Relaxed surfaces of CaZn5Cu4In2 (P4/mbm)

Miller indices refer to the conventional cell with roughly a = 8.6 Å, c = 5.0 Å. A slab's termination, or an adsorbate's site, needn't be the most stable one. Unless it was free, the lattice is the bulk crystal's, which may come from another functional.

A (101) slab (6 Ca, 24 Cu, 12 In and 30 Zn atoms), relaxed in r2SCAN:
72
Lattice="8.5483 0 0 0 9.9566 0 0 0 27.7604" pbc="T T F"
Zn 3.738 9.087 7.71
In 5.384 3.491 7.807
Zn 0.009 7.629 8.143
Zn 6.052 8.102 8.084
Cu 7.009 5.678 8.204
Cu 5.569 0.672 8.255
Ca 8.506 2.594 8.282
Zn 2.434 7.037 8.593
Cu 2.756 4.483 8.738
In 3.14 1.749 8.827
Cu 1.584 9.421 8.865
Zn 4.736 6.076 9.057
Zn 0.58 5.427 9.533
In 7.542 9.831 9.918
Cu 5.824 1.97 10.313
Zn 6.86 4.387 10.324
Cu 7.079 6.995 10.306
Zn 4.319 3.931 10.55
Ca 4.302 8.87 10.593
Zn 1.725 3.445 10.818
Cu 1.526 0.878 10.873
Cu 2.771 5.864 10.953
In 1.042 7.935 11.168
Zn 8.026 2.417 11.463
Zn 3.741 1.75 11.84
In 5.355 6.155 12.208
Cu 7.044 8.261 12.444
Zn 6.031 0.721 12.502
Cu 5.782 3.334 12.502
Zn 0.006 0.252 12.757
Ca 0.011 5.226 12.778
Zn 2.534 9.748 13.041
Cu 1.51 2.205 13.103
Cu 2.777 7.156 13.096
In 3.204 4.299 13.327
Zn 4.811 8.719 13.67
Zn 0.537 8.038 14.091
In 7.478 2.501 14.433
Cu 5.784 4.595 14.658
Zn 6.808 7.01 14.72
Cu 7.052 9.601 14.664
Ca 4.286 1.574 14.982
Zn 4.28 6.549 15.003
Cu 1.508 3.467 15.259
Zn 1.756 6.079 15.258
Cu 2.77 8.497 15.316
In 1.081 0.646 15.552
Zn 8.015 5.051 15.921
Zn 3.752 4.383 16.298
In 5.316 8.822 16.592
Cu 7.046 0.936 16.808
Zn 5.999 3.355 16.943
Cu 5.8 5.923 16.887
Zn 0.045 2.87 17.21
Ca 0.028 7.887 17.167
Zn 2.586 2.414 17.437
Cu 1.55 4.831 17.447
Cu 2.804 9.762 17.455
In 3.268 6.926 17.842
Zn 4.854 1.374 18.227
Zn 0.462 0.724 18.703
In 7.414 5.052 18.933
Cu 5.858 7.336 18.896
Cu 7.03 2.317 19.023
Zn 6.708 9.721 19.167
Ca 4.232 4.206 19.479
Cu 1.295 6.129 19.505
Cu 2.735 1.122 19.556
Zn 4.283 9.129 19.618
Zn 1.778 8.655 19.676
In 1.11 3.31 19.954
Zn 8.012 7.671 20.05

A (212) slab (10 Ca, 40 Cu, 20 In and 50 Zn atoms), relaxed in r2SCAN with the first 42 atoms held:
120
Lattice="9.9566 0 0 2.6175 17.6494 0 0 0 25.6342" pbc="T T F"
In 2.737 6.822 10.946
Zn 4.521 14.173 10.861
Zn 7.155 8.474 11.024
In 10.889 11.23 10.964
Cu 6.93 15.197 11.047
Zn 8.19 6.12 11.059
Cu 5.598 6.362 11.085
Zn 6.471 12.716 11.69
Zn 0.868 2.757 11.821
Zn 4.978 16.561 11.756
Ca 9.957 16.561 11.756
Cu 1.741 9.11 12.426
Cu 0.409 0.276 12.464
In 6.406 4.242 12.547
Zn 10.141 6.999 12.487
Zn 9.106 9.353 12.452
In 4.602 8.65 12.565
Zn 2.818 1.3 12.65
Cu 5.411 1.525 12.744
Cu 6.696 10.34 12.782
Ca 3.67 11.877 12.817
Zn 8.648 11.877 12.817
Cu 9.267 4.579 12.89
Cu 10.6 13.413 12.852
Zn 1.903 4.804 12.984
In 8.272 1.861 13.087
In 2.737 15.103 13.069
Zn 7.155 16.754 13.147
Cu 4.313 5.828 13.17
Zn 8.19 14.4 13.182
Cu 5.598 14.643 13.208
Zn 3.854 3.347 13.813
Zn 2.361 7.192 13.878
Ca 7.339 7.192 13.878
Zn 10.825 11.037 13.944
Cu 11.698 17.391 14.549
Cu 10.366 8.556 14.587
Zn 10.141 15.279 14.61
Zn 9.106 17.633 14.575
In 6.406 12.523 14.67
In 4.602 16.931 14.688
Zn 2.818 9.58 14.773
Ca 2.717 17.644 7.619
Zn 3.492 3.731 7.792
Zn 2.829 7.985 8.245
Zn 1.887 10.476 8.206
Zn 5.528 2.213 8.315
In 9.07 5.288 8.256
In 7.172 9.696 8.274
Cu 4.424 10.308 8.34
Zn 11.223 12.95 8.299
Cu 3.135 1.398 8.429
Cu 8.055 2.503 8.529
Ca 6.327 12.946 8.521
Cu 1.929 5.596 8.614
Zn 4.451 5.919 8.635
Zn 7.131 0.197 8.748
In 0.885 2.978 8.749
Cu 9.449 11.228 8.653
Cu 3.175 14.57 8.737
In 5.431 16.192 8.741
Zn 10.745 15.462 8.849
Cu 7.068 6.91 8.975
Cu 8.296 15.881 9.154
Zn 6.494 4.462 9.286
Zn 5.081 8.225 9.395
Ca 9.939 8.256 9.441
Zn 3.466 12.185 9.589
Cu 1.717 0.847 10.322
Zn 9.122 1.07 10.339
In 9.04 13.578 10.325
In 4.599 0.345 10.445
Cu 3.082 9.634 10.391
Zn 2.786 16.358 10.397
Zn 5.477 10.646 10.542
Cu 8.036 10.893 10.619
Cu 6.691 2.057 10.662
Ca 3.713 3.599 10.688
Zn 8.611 3.616 10.672
Cu 10.61 5.128 10.744
Cu 11.846 13.89 10.776
Cu 5.435 9.869 14.848
Cu 4.071 0.968 14.875
Zn 6.063 2.5 14.926
Ca 1.014 2.509 14.951
Cu 8.005 4.068 14.999
Cu 9.269 12.865 15.017
In 10.121 5.775 15.103
Zn 11.821 13.114 15.091
Cu 4.256 14.127 15.235
Cu 2.987 5.245 15.314
In 8.286 10.2 15.295
Zn 5.538 5.05 15.424
Zn 4.535 7.355 15.35
Zn 3.861 11.617 16.028
Ca 7.362 15.503 16.204
Zn 12.218 15.528 16.236
Zn 8.217 1.616 16.354
Cu 8.969 7.911 16.49
Zn 6.519 8.313 16.703
Cu 10.228 16.842 16.661
In 3.866 3.191 16.895
Zn 7.524 5.896 16.867
Cu 4.13 9.288 16.867
Zn 0.3 0.16 17.011
Cu 2.837 0.469 17.016
In 2.088 7.499 16.964
Cu 7.854 12.548 16.979
Cu 6.658 3.492 17.074
Ca 10.989 10.792 17.129
Cu 1.581 4.653 17.217
Zn 6.082 10.841 17.286
Cu 2.919 13.465 17.311
In 5.593 0.836 17.373
Zn 9.153 3.827 17.362
In 10.136 14.057 17.365
Zn 4.516 15.748 17.413
Zn 5.458 13.298 17.451
Zn 1.308 2.312 17.84
Zn 9.808 6.198 18.02

A (001) slab (6 Ca, 24 Cu, 12 In and 30 Zn atoms), relaxed in r2SCAN with the first 24 atoms held:
72
Lattice="8.5483 0 0 0 8.5483 0 0 0 29.082" pbc="T T F"
Ca 0 0 12.615
In 5.36 1.086 12.615
In 1.086 3.188 12.615
Ca 4.274 4.274 12.615
In 7.462 5.36 12.615
In 3.188 7.462 12.615
Cu 2.777 1.497 13.868
Cu 7.051 2.777 13.868
Cu 1.497 5.772 13.868
Cu 5.772 7.051 13.868
Zn 4.274 0 15.168
Zn 6.81 0.533 15.168
Zn 0.533 1.739 15.168
Zn 4.807 2.535 15.168
Zn 2.535 3.741 15.168
Zn 0 4.274 15.168
Zn 6.013 4.807 15.168
Zn 3.741 6.013 15.168
Zn 8.015 6.81 15.168
Zn 1.739 8.015 15.168
Cu 2.777 1.497 16.467
Cu 7.051 2.777 16.467
Cu 1.497 5.772 16.467
Cu 5.772 7.051 16.467
Ca 0 0 7.46
In 5.313 1.039 7.529
In 1.039 3.235 7.529
Ca 4.274 4.274 7.46
In 7.509 5.313 7.529
In 3.235 7.509 7.529
Cu 2.741 1.533 8.74
Cu 7.016 2.741 8.74
Cu 1.533 5.807 8.74
Cu 5.807 7.016 8.74
Zn 4.274 0 10.032
Zn 6.814 0.535 10.036
Zn 0.535 1.734 10.036
Zn 4.809 2.54 10.036
Zn 2.54 3.739 10.036
Zn 0 4.274 10.032
Zn 6.008 4.809 10.036
Zn 3.739 6.008 10.036
Zn 8.014 6.814 10.036
Zn 1.734 8.014 10.036
Cu 2.779 1.495 11.375
Cu 7.053 2.779 11.375
Cu 1.495 5.769 11.375
Cu 5.769 7.053 11.375
Ca 0 0 17.762
In 5.355 1.08 17.764
In 1.08 3.194 17.764
Ca 4.274 4.274 17.762
In 7.468 5.355 17.764
In 3.194 7.468 17.764
Cu 2.817 1.458 18.933
Cu 7.091 2.817 18.933
Cu 1.458 5.732 18.933
Cu 5.732 7.091 18.933
Zn 6.773 0.472 20.345
Zn 0.472 1.775 20.345
Zn 4.746 2.499 20.345
Zn 2.499 3.802 20.345
Zn 6.05 4.746 20.345
Zn 3.802 6.05 20.345
Zn 8.076 6.773 20.345
Zn 1.775 8.076 20.345
Zn 4.274 0 20.843
Zn 0 4.274 20.843
Cu 2.633 1.641 21.386
Cu 6.907 2.633 21.386
Cu 1.641 5.916 21.386
Cu 5.916 6.907 21.386

A (100) slab (8 Ca, 32 Cu, 16 In and 40 Zn atoms), relaxed in r2SCAN:
96
Lattice="8.5483 0 0 0 10.2102 0 0 0 32.1165" pbc="T T F"
Zn 4.35 7.652 7.583
Ca 0.1 10.185 7.651
Zn 6.815 2.5 8.215
Zn 6.805 7.641 8.178
In 5.22 0.025 8.447
In 5.245 5.109 8.548
Zn 0.677 2.623 9.031
Cu 2.795 8.939 9.033
Cu 2.815 1.254 9.087
Cu 2.897 3.861 9.137
Cu 2.881 6.377 9.122
Zn 0.638 7.579 9.103
Zn 4.823 2.522 9.909
Zn 4.82 7.691 10.175
Cu 6.976 3.877 10.308
Cu 6.993 8.977 10.338
Cu 7.004 1.191 10.362
Cu 6.967 6.34 10.351
In 0.973 5.108 10.517
In 1.06 10.198 10.714
Zn 2.54 2.55 11.241
Zn 2.516 7.671 11.273
Ca 4.29 0.02 11.743
Zn 0.018 2.571 11.663
Zn 0.007 7.645 11.723
Ca 4.258 5.102 11.767
Zn 6.025 2.552 12.32
Zn 6.059 7.676 12.415
In 7.488 0 12.917
In 7.505 5.107 12.883
Cu 1.493 1.26 13.241
Cu 1.499 3.86 13.226
Cu 1.494 6.361 13.271
Cu 1.483 8.955 13.283
Zn 3.745 2.562 13.505
Zn 3.747 7.659 13.52
Zn 8.028 2.556 14.273
Zn 8.021 7.659 14.327
Cu 5.786 1.257 14.577
Cu 5.789 3.854 14.566
Cu 5.788 6.351 14.598
Cu 5.784 8.97 14.619
In 3.196 0.004 14.95
In 3.196 5.104 14.951
Zn 1.741 2.553 15.478
Zn 1.733 7.664 15.522
Zn 4.277 2.552 16.049
Ca 8.547 5.108 16.05
Ca 0.001 0.003 16.067
Zn 4.271 7.658 16.067
Zn 6.815 2.559 16.595
Zn 6.807 7.659 16.639
In 5.352 5.109 17.167
In 5.352 10.209 17.166
Cu 2.76 1.246 17.519
Cu 2.764 3.865 17.498
Cu 2.763 6.362 17.539
Cu 2.759 8.959 17.55
Zn 0.527 2.554 17.789
Zn 0.52 7.661 17.843
Zn 4.801 2.554 18.596
Zn 4.803 7.667 18.612
Cu 7.054 1.256 18.846
Cu 7.066 3.85 18.833
Cu 7.055 6.365 18.875
Cu 7.049 8.965 18.891
In 1.043 0.002 19.233
In 1.06 5.105 19.2
Zn 2.489 2.571 19.701
Zn 2.524 7.657 19.796
Ca 4.29 10.207 20.35
Zn 8.541 2.54 20.393
Ca 4.258 5.125 20.373
Zn 8.53 7.676 20.453
Zn 6.033 2.565 20.843
Zn 6.008 7.655 20.875
In 7.488 5.093 21.403
In 7.575 0.003 21.6
Cu 1.581 1.235 21.765
Cu 1.556 3.872 21.778
Cu 1.544 6.296 21.755
Cu 1.572 8.982 21.808
Zn 3.728 2.586 21.942
Zn 3.726 7.627 22.208
Cu 5.667 1.272 22.995
Zn 7.911 2.474 23.014
Cu 5.733 6.359 23.03
Cu 5.651 8.966 22.98
Cu 5.753 3.834 23.084
Zn 7.871 7.728 23.086
In 3.303 0.004 23.569
In 3.328 5.13 23.67
Zn 1.743 2.536 23.938
Zn 1.734 7.605 23.901
Zn 4.198 2.547 24.534
Ca 8.448 5.08 24.466

A (111) slab (6 Ca, 24 Cu, 12 In and 30 Zn atoms), relaxed in r2SCAN with the first 28 atoms held:
72
Lattice="9.9566 0 0 2.6175 9.6064 0 0 0 26.7205" pbc="T T F"
Ca 3.67 2.803 11.41
Zn 8.648 2.803 11.41
Zn 4.978 7.607 11.41
Ca 9.957 7.607 11.41
Cu 10.6 4.295 11.784
Zn 0.868 1.736 12.324
Zn 8.19 5.184 12.324
Cu 5.598 5.415 12.403
In 2.737 5.894 12.369
Cu 3.026 8.781 12.403
Zn 2.818 0.132 12.81
Zn 7.155 7.488 12.81
Cu 5.411 0.33 12.951
In 8.272 0.583 13.36
In 6.406 3.024 13.36
Cu 9.267 3.277 13.769
Zn 1.903 3.475 13.91
Zn 10.141 5.726 13.91
Cu 4.313 4.433 14.318
Cu 11.698 7.799 14.318
Zn 3.854 1.871 14.397
In 4.602 7.319 14.352
Zn 9.106 8.029 14.397
Cu 6.696 8.919 14.937
Ca 1.052 0.804 15.31
Zn 6.03 0.804 15.31
Zn 2.361 5.607 15.31
Ca 7.339 5.607 15.31
Ca 2.827 9.591 7.643
Zn 7.461 9.562 7.608
Cu 3.204 6.392 8.156
In 5.523 7.723 8.306
Zn 3.453 3.745 8.528
Zn 10.773 7.181 8.454
Cu 3.118 1.304 8.72
Cu 8.346 7.538 8.745
Zn 9.779 9.603 8.701
Zn 5.532 2.117 8.759
Cu 8.09 2.283 9.056
In 9.008 5 9.322
In 0.888 2.67 9.382
Cu 1.852 5.246 9.82
Zn 4.607 5.475 9.961
Zn 2.793 7.752 10.091
Zn 6.529 3.89 10.332
Cu 1.737 0.219 10.424
Cu 6.963 6.421 10.447
Zn 9.105 0.439 10.468
In 7.17 9.305 10.519
Cu 6.682 1.316 11.029
Cu 7.983 2.31 15.669
Zn 10.826 9.334 16.218
Cu 2.991 3.392 16.26
In 10.079 3.913 16.278
Cu 10.345 6.796 16.278
Zn 5.544 3.164 16.354
Zn 2.807 7.739 16.667
Zn 4.5 5.422 16.801
Cu 5.433 7.907 16.772
In 8.25 8.249 17.307
In 3.859 1.108 17.454
Cu 6.725 1.237 17.652
Cu 1.531 2.363 17.93
Zn 7.564 3.627 17.944
Zn 9.154 1.534 17.974
Cu 8.965 5.7 17.972
In 1.994 5.192 18.328
Zn 6.515 5.969 18.316
Zn 3.805 9.562 18.38
Cu 4.022 7.029 18.647
Ca 10.995 8.267 19.1
Zn 5.97 8.394 19.148

A (201) slab (8 Ca, 32 Cu, 16 In and 40 Zn atoms), relaxed in r2SCAN:
96
Lattice="8.5483 0 0 0 13.3162 0 0 0 28.1288" pbc="T T F"
Ca 8.543 13.117 7.632
Zn 0.552 3.05 7.954
Zn 3.709 9.776 7.996
Cu 7.298 4.619 8.186
Cu 5.574 11.276 8.183
In 3.273 12.626 8.282
In 0.997 5.942 8.373
Zn 6.78 2.233 8.624
Zn 6.024 8.872 8.626
Zn 0.004 8.588 8.778
Zn 4.265 1.974 8.873
Cu 1.581 10.506 9.01
Cu 2.611 3.844 9.052
Cu 5.79 0.041 9.415
Zn 1.812 1.512 9.497
Cu 7.069 6.691 9.489
Zn 2.457 8.168 9.464
In 5.174 4.656 9.666
In 7.537 11.184 9.92
Zn 4.779 7.438 10.34
Zn 8.018 0.821 10.464
Cu 2.708 5.839 10.466
Cu 1.538 12.488 10.451
Ca 8.508 3.896 10.831
Ca 4.294 10.509 10.826
Zn 3.752 0.334 11.03
Cu 5.756 1.99 11.089
Zn 0.537 7.025 11.092
Cu 7.079 8.647 11.083
In 3.245 3.196 11.649
In 1.073 9.839 11.669
Zn 6.804 6.239 11.995
Zn 6.017 12.88 11.98
Cu 1.529 1.163 12.122
Cu 2.794 7.823 12.1
Zn 4.293 5.86 12.366
Zn 0.011 12.524 12.403
Cu 5.795 3.92 12.683
Cu 7.041 10.571 12.708
Zn 2.542 12.171 12.843
Zn 1.751 5.518 12.863
In 7.482 1.867 13.218
In 5.357 8.514 13.215
Cu 1.502 3.084 13.742
Cu 2.79 9.736 13.742
Zn 8.018 4.75 13.765
Zn 4.817 11.411 13.759
Ca 4.278 1.169 14.04
Ca 0.004 7.83 14.089
Zn 3.744 4.25 14.363
Cu 5.776 5.915 14.387
Zn 0.543 10.904 14.37
Cu 7.064 12.58 14.386
In 1.082 0.485 14.914
In 3.208 7.132 14.91
Zn 6.025 3.482 15.265
Zn 6.817 10.144 15.286
Cu 1.521 5.079 15.446
Cu 2.766 11.744 15.421
Zn 4.285 9.791 15.726
Zn 0.019 3.139 15.763
Cu 7.068 1.176 16.029
Cu 5.803 7.836 16.007
Zn 2.53 2.76 16.134
Zn 1.743 9.435 16.148
In 7.519 5.803 16.479
In 5.347 12.476 16.46
Cu 2.805 0.352 17.046
Zn 4.812 1.974 17.037
Cu 1.482 7.01 17.04
Zn 8.026 8.665 17.099
Ca 4.234 5.103 17.298
Ca 0.02 11.806 17.303
Cu 6.982 3.16 17.663
Zn 3.744 8.178 17.665
Cu 5.812 9.827 17.678
Zn 0.505 1.562 17.788
In 3.263 11.131 18.209
In 0.899 4.343 18.463
Cu 2.795 2.308 18.639
Zn 6.086 7.487 18.631
Zn 6.732 0.831 18.664
Cu 1.516 8.958 18.714
Cu 6.885 5.155 19.077
Cu 5.855 11.809 19.118
Zn 8.54 7.026 19.256
Zn 4.278 0.411 19.35
Zn 1.75 0.127 19.503
Zn 2.506 6.766 19.505
In 5.271 3.057 19.756
In 7.547 9.69 19.846
Cu 3.024 4.38 19.943
Cu 1.3 11.039 19.945
Zn 7.983 12.539 20.132
Zn 4.827 5.949 20.175
Ca 4.269 9.198 20.496

A (211) slab (8 Ca, 32 Cu, 16 In and 40 Zn atoms), relaxed in r2SCAN with the first 35 atoms held:
96
Lattice="9.9566 0 0 4.7216 12.244 0 0 0 27.1657" pbc="T T F"
Cu 10.319 6.579 11.427
Zn 2.955 6.435 11.624
Zn 4.906 8.111 11.574
Cu 4.078 0.926 11.885
Zn 8.207 2.281 11.859
Zn 7.082 9.414 12.1
Ca 12.061 9.414 12.1
Zn 11.193 4.302 12.341
Cu 5.365 5.657 12.315
Zn 6.488 0.148 12.576
Zn 9.259 10.717 12.626
Cu 9.08 0.005 12.773
Cu 9.034 8.119 12.929
In 6.706 12.14 13.241
In 5.654 2.932 13.267
Cu 2.793 2.467 13.387
Zn 10.158 2.274 13.536
Zn 3.413 4.861 13.63
Ca 8.391 4.861 13.63
Zn 6.625 7.448 13.724
Cu 4.032 7.255 13.873
In 11.128 6.789 13.993
In 4.841 9.826 14.019
Cu 7.748 1.602 14.331
Cu 7.702 9.717 14.487
Zn 12.245 11.249 14.634
Zn 10.294 9.573 14.684
Cu 11.418 4.064 14.945
Zn 5.59 5.419 14.919
Ca 4.722 0.308 15.16
Zn 9.7 0.308 15.16
Zn 8.575 7.44 15.401
Cu 12.704 8.795 15.375
Zn 3.87 3.286 15.636
Zn 1.92 1.611 15.686
Ca 8.562 10.584 7.639
Zn 13.217 10.932 7.554
In 6.498 0.552 7.794
Zn 1.863 1.119 7.792
Cu 9.377 0.943 8.038
In 10.258 3.518 8.054
Zn 7.575 4.921 8.412
Cu 2.967 3.288 8.499
Zn 5.559 3.291 8.487
Cu 7.719 7.405 8.526
Zn 9.822 6.228 8.648
Zn 5.566 11.171 8.626
Ca 4.75 6.243 8.912
Zn 3.999 1.109 9.084
Cu 11.522 10.013 9.066
Cu 8.01 2.55 9.258
Zn 3.923 9.237 9.406
Zn 11.86 7.588 9.523
Cu 6.437 9.095 9.664
Cu 11.678 5.061 9.836
In 9.349 8.902 10.188
Cu 10.103 11.556 10.339
In 12.962 12.061 10.285
Zn 7.553 11.353 10.414
Zn 6.035 1.723 10.531
Ca 1.09 1.671 10.638
Zn 9.258 4.355 10.657
In 3.827 3.688 10.94
Cu 6.693 4.11 10.851
In 7.472 6.659 11.059
Cu 5.139 10.716 11.241
Cu 6.501 3.143 15.896
Cu 6.395 11.249 15.979
In 9.286 3.044 16.185
In 3.011 6.032 16.297
Cu 10.1 5.607 16.393
Zn 7.529 5.378 16.586
Ca 5.729 8.085 16.643
Zn 10.737 8.022 16.739
Cu 11.389 10.414 16.882
In 8.51 9.938 17.002
Zn 13.902 10.655 16.977
In 7.521 0.722 17.35
Cu 5.105 4.663 17.425
Cu 0.449 0.653 17.56
Zn 4.948 2.103 17.727
Zn 2.898 0.494 17.866
Cu 8.76 7.151 17.964
Cu 9.904 11.91 18.126
Zn 12.768 8.644 18.182
Ca 2.126 3.507 18.346
Zn 7.02 3.471 18.545
Zn 6.058 10.788 18.578
Cu 9.184 2.387 18.736
Cu 3.88 6.474 18.748
Zn 11.246 6.504 18.742
Zn 9.25 4.845 18.852
In 6.548 6.168 19.206
Cu 7.428 8.787 19.18
Zn 5.001 8.621 19.431
In 10.2 9.309 19.434

A (102) slab (10 Ca, 40 Cu, 20 In and 50 Zn atoms), relaxed in r2SCAN with the first 48 atoms held:
120
Lattice="8.5483 0 0 0 17.8425 0 0 0 28.3765" pbc="T T F"
In 1.086 14.167 11.8
Cu 5.772 0.384 11.896
Cu 5.772 9.319 11.94
Zn 4.807 4.62 11.987
Zn 0.533 3.857 12.215
Cu 1.497 8.093 12.306
Cu 1.497 17.001 12.262
In 5.36 12.153 12.402
Zn 6.81 2.702 12.56
Zn 4.274 2.191 12.712
Ca 0 11.112 12.712
Zn 1.739 1.68 12.865
In 3.188 10.071 13.023
Cu 7.051 14.131 13.119
Zn 8.015 0.525 13.21
Cu 7.051 5.223 13.163
Zn 3.741 17.604 13.438
Cu 2.777 3.998 13.529
Cu 2.777 12.906 13.485
In 7.462 8.058 13.625
Zn 6.013 16.449 13.783
Ca 4.274 7.017 13.935
Zn 0 15.938 13.935
Zn 2.535 15.427 14.088
In 1.086 5.976 14.246
Cu 5.772 10.036 14.342
Cu 5.772 1.128 14.386
Zn 4.807 14.272 14.433
Cu 1.497 8.81 14.708
Zn 0.533 13.509 14.661
In 5.36 3.962 14.847
Cu 1.497 17.745 14.752
Zn 6.81 12.353 15.006
Ca 0 2.921 15.158
Zn 4.274 11.843 15.158
Zn 1.739 11.332 15.311
In 3.188 1.88 15.469
Cu 7.051 5.94 15.565
Cu 7.051 14.875 15.609
Zn 8.015 10.177 15.656
Cu 2.777 4.715 15.931
Zn 3.741 9.413 15.884
Cu 2.777 13.649 15.975
In 7.462 17.709 16.07
Zn 6.013 8.258 16.229
Zn 0 7.747 16.381
Ca 4.274 16.668 16.381
Zn 2.535 7.236 16.534
In 5.32 10.795 7.576
Ca 8.545 9.684 7.839
In 3.254 8.74 8.154
Cu 7.017 12.705 8.403
Cu 2.759 11.451 8.678
Zn 3.728 16.107 8.738
In 7.518 6.591 8.797
Zn 0.001 14.618 8.796
Zn 6.057 15.089 8.853
Ca 4.28 5.567 8.999
Zn 2.421 13.933 9.108
In 1.041 4.579 9.39
Cu 5.81 8.561 9.43
Zn 4.733 12.93 9.361
Zn 0.581 12.147 9.639
Cu 5.559 17.454 9.614
Cu 1.552 7.379 9.767
In 5.346 2.433 9.941
Cu 1.571 16.171 9.944
Ca 8.511 1.469 10.142
Zn 6.876 10.914 10.142
Zn 4.326 10.433 10.279
Zn 1.726 9.88 10.409
In 3.134 0.49 10.538
Cu 7.016 4.448 10.659
Zn 8.019 8.714 10.747
Cu 7.08 13.456 10.745
Cu 2.756 3.243 10.976
Zn 3.743 7.965 10.958
Cu 2.773 12.2 11.123
In 7.526 16.295 11.095
Zn 6.004 6.793 11.313
Zn 0.006 6.292 11.478
Ca 4.305 15.193 11.499
Zn 2.548 5.766 11.615
Cu 5.738 1.88 16.724
In 1.058 15.633 16.749
Cu 5.788 10.749 16.822
Zn 4.845 6.046 17.001
Cu 1.478 0.517 17.135
Cu 1.535 9.573 17.127
Zn 0.458 5.312 17.249
In 5.337 13.628 17.285
Zn 6.756 4.226 17.566
Ca 0.022 12.591 17.61
Zn 1.757 3.195 17.817
Zn 4.226 3.73 17.922
Cu 7.026 6.753 18.034
In 3.256 11.5 17.998
Cu 7.074 15.614 17.955
Zn 8.047 1.959 18.157
Cu 2.688 5.582 18.301
Cu 2.807 14.306 18.296
Zn 3.774 1.206 18.392
In 7.409 9.401 18.578
Zn 6.025 0 18.794
Ca 4.222 8.491 18.919
Cu 5.867 2.399 19.082
Cu 5.861 11.555 19.126
In 1.066 7.49 19.181
Zn 2.54 16.844 19.181
Zn 0.01 17.448 19.198
Cu 1.607 1.36 19.404
Cu 1.307 10.287 19.436
Zn 4.798 15.595 19.443
Zn 0.527 14.936 19.724
Zn 6.718 13.74 20.013
Zn 1.768 12.607 20.299
Zn 8.005 11.579 20.355
Zn 4.321 13 20.375
Cu 6.962 16.101 20.359
Cu 2.778 14.836 20.631
